Relaxed surfaces of LuLaSe3 (Pnma)

Miller indices refer to the conventional cell with roughly a = 11.2 Å, b = 4.2 Å, c = 10.9 Å. A slab's termination, or an adsorbate's site, needn't be the most stable one. Unless it was free, the lattice is the bulk crystal's, which may come from another functional.

A (101) slab (8 La, 8 Lu and 24 Se atoms), relaxed in r2SCAN+rVV10:
40
Lattice="4.1503 0 0 0 15.6178 0 0 0 30.4018" pbc="T T F"
Se 3.113 2.824 7.803
Se 3.113 7.507 7.905
Se 3.113 11.202 8.357
Lu 1.038 12.864 9.119
Lu 3.113 5.132 9.15
La 1.038 8.961 9.428
La 1.038 1.595 9.629
Se 3.113 14.769 9.583
Se 1.038 6.135 10.637
Se 3.113 3.177 11.233
Se 1.038 11.917 11.557
Se 3.113 8.903 11.958
Se 1.038 0.426 12.578
La 3.113 13.804 12.82
La 3.113 5.951 12.919
Lu 1.038 9.876 13.654
Lu 3.113 2.009 13.777
Se 1.038 3.965 13.953
Se 1.038 7.206 14.775
Se 1.038 12.564 14.752
Se 3.113 9.981 15.65
Se 3.113 15.339 15.627
Se 3.113 2.962 16.449
Lu 1.038 4.918 16.625
Lu 3.113 12.669 16.748
La 1.038 0.976 17.482
La 1.038 8.741 17.582
Se 3.113 6.501 17.824
Se 1.038 13.641 18.443
Se 3.113 10.628 18.845
Se 1.038 3.75 19.169
Se 3.113 0.792 19.765
La 3.113 5.332 20.773
Se 1.038 7.775 20.818
La 3.113 13.583 20.974
Lu 1.038 1.795 21.251
Lu 3.113 9.681 21.283
Se 1.038 11.343 22.044
Se 1.038 15.038 22.496
Se 1.038 4.103 22.599

A (100) slab (4 La, 4 Lu and 12 Se atoms), relaxed in r2SCAN+rVV10 with the first 6 atoms held:
20
Lattice="4.1503 0 0 0 10.8336 0 0 0 26.4775" pbc="T T F"
Se 3.113 0.596 11.655
La 3.113 5.424 12.642
Se 1.038 3.189 13.033
Se 3.113 8.606 13.445
La 1.038 0.007 13.836
Se 1.038 6.013 14.823
Se 3.113 7.503 7.594
La 1.038 5.753 8.44
Se 1.038 10.595 8.835
Se 3.113 3.762 9.57
Lu 3.113 9.138 9.896
Lu 1.038 2.009 10.482
Se 1.038 7.13 10.932
Se 3.113 1.713 15.546
Lu 3.113 7.425 15.996
Lu 1.038 3.721 16.581
Se 1.038 9.178 16.908
Se 3.113 5.178 17.642
La 3.113 0.336 18.037
Se 1.038 2.087 18.883

A (013) slab (16 La, 16 Lu and 48 Se atoms), relaxed in r2SCAN+rVV10:
80
Lattice="11.2494 0 0 0 16.5042 0 0 0 25.1855" pbc="T T F"
Se 2.988 2.788 7.931
Se 2.636 11.04 7.931
Se 6.658 5.143 8.136
La 2.187 5.562 8.058
Se 0.354 8.038 8.065
Se 10.216 13.396 8.136
La 3.438 13.815 8.058
Se 5.27 16.29 8.065
Lu 5.737 2.6 8.28
Lu 11.137 10.852 8.28
Se 4.261 7.729 8.623
Se 1.364 15.981 8.623
Se 8.362 1.617 8.706
Se 8.512 9.869 8.706
Se 10.822 4.477 8.924
Se 6.052 12.729 8.924
Lu 11.181 1.731 9.169
La 8.994 6.869 9.215
Lu 5.693 9.983 9.169
La 7.88 15.121 9.215
La 3.498 0.448 10.516
Lu 5.462 5.82 10.547
La 2.127 8.7 10.516
Lu 0.163 14.072 10.547
Se 5.21 2.958 10.895
Se 2.624 5.66 10.914
Se 0.415 11.21 10.895
Se 3.001 13.912 10.914
Se 6.815 8.213 11.038
Se 10.059 16.466 11.038
Se 1.273 2.365 11.478
Se 4.351 10.617 11.478
Se 8.212 4.93 11.579
Se 8.662 13.182 11.579
Lu 11.1 4.837 11.732
Se 10.742 7.622 11.685
Lu 5.774 13.089 11.732
Se 6.132 15.874 11.685
La 7.858 1.856 11.858
La 9.016 10.108 11.858
La 3.391 3.556 13.327
La 2.234 11.808 13.327
Lu 0.149 0.575 13.453
Se 5.117 6.043 13.5
Lu 5.476 8.828 13.453
Se 0.507 14.295 13.5
Se 3.037 0.482 13.606
Se 2.587 8.735 13.606
Se 9.976 3.048 13.708
Se 6.898 11.3 13.708
Se 1.191 5.451 14.147
Se 4.434 13.703 14.147
Se 6.039 2.455 14.29
Se 8.249 8.005 14.271
Se 10.835 10.707 14.29
Se 8.625 16.257 14.271
Lu 11.087 7.845 14.638
Lu 5.787 16.097 14.638
La 7.752 4.965 14.669
La 9.122 13.217 14.669
Lu 0.069 3.682 16.016
La 3.37 6.796 15.97
Lu 5.556 11.934 16.016
La 2.255 15.048 15.97
Se 0.427 0.936 16.261
Se 5.198 9.188 16.261
Se 2.887 3.795 16.479
Se 2.738 12.047 16.479
Se 9.886 5.936 16.563
Se 6.988 14.188 16.563
Lu 5.512 2.812 16.906
Lu 0.112 11.064 16.906
Se 4.591 0.269 17.05
Se 1.034 8.521 17.05
Se 5.979 5.627 17.12
La 7.811 8.102 17.128
Se 10.895 13.879 17.12
La 9.063 16.354 17.128
Se 8.261 2.625 17.255
Se 8.613 10.877 17.255

A (301) slab (12 La, 12 Lu and 36 Se atoms), relaxed in r2SCAN+rVV10 with the first 22 atoms held:
60
Lattice="4.1503 0 0 0 34.3925 0 0 0 26.1871" pbc="T T F"
Se 1.038 5.007 11.28
Se 3.113 8.109 11.364
Se 3.113 15.543 11.674
Se 1.038 28.711 11.738
Se 1.038 12.642 12.128
Se 1.038 24.999 12.248
Lu 1.038 9.792 12.341
Lu 3.113 26.927 12.52
La 1.038 0.318 12.769
La 1.038 17.527 12.774
Se 3.113 2.557 13.131
Se 1.038 20.797 13.056
La 3.113 5.827 13.413
La 3.113 23.036 13.418
Lu 1.038 30.82 13.667
Lu 3.113 13.562 13.846
Se 3.113 32.747 13.939
Se 3.113 10.712 14.059
Se 3.113 29.035 14.449
Se 1.038 7.811 14.513
Se 1.038 15.245 14.824
Se 3.113 18.347 14.907
Se 3.113 32.267 7.933
Se 3.113 5.705 8.081
Se 1.038 18.45 8.19
Se 1.038 2.248 8.309
Se 1.038 14.731 8.588
Lu 1.038 33.957 8.935
Lu 3.113 16.753 9.083
La 1.038 7.329 9.29
La 1.038 24.678 9.425
Se 3.113 26.77 9.448
Se 1.038 10.513 9.49
Lu 3.113 3.504 9.709
La 3.113 12.819 9.844
Se 3.113 22.496 9.76
La 3.113 30.184 9.911
Lu 1.038 20.375 10.193
Se 3.113 0.473 10.606
Se 3.113 18.82 11.004
Se 1.038 31.94 11.101
Se 3.113 25.806 15.086
Se 1.038 4.534 15.183
Se 1.038 22.881 15.581
Lu 3.113 2.979 15.994
La 1.038 10.535 16.343
La 1.038 27.563 16.276
Se 1.038 0.857 16.427
Lu 1.038 19.85 16.479
Se 3.113 12.841 16.697
Se 1.038 30.976 16.739
La 3.113 33.069 16.763
La 3.113 16.025 16.897
Lu 1.038 6.601 17.104
Lu 3.113 23.79 17.252
Se 3.113 8.623 17.599
Se 3.113 21.106 17.878
Se 3.113 4.904 17.997
Se 1.038 17.649 18.107
Se 1.038 25.479 18.254
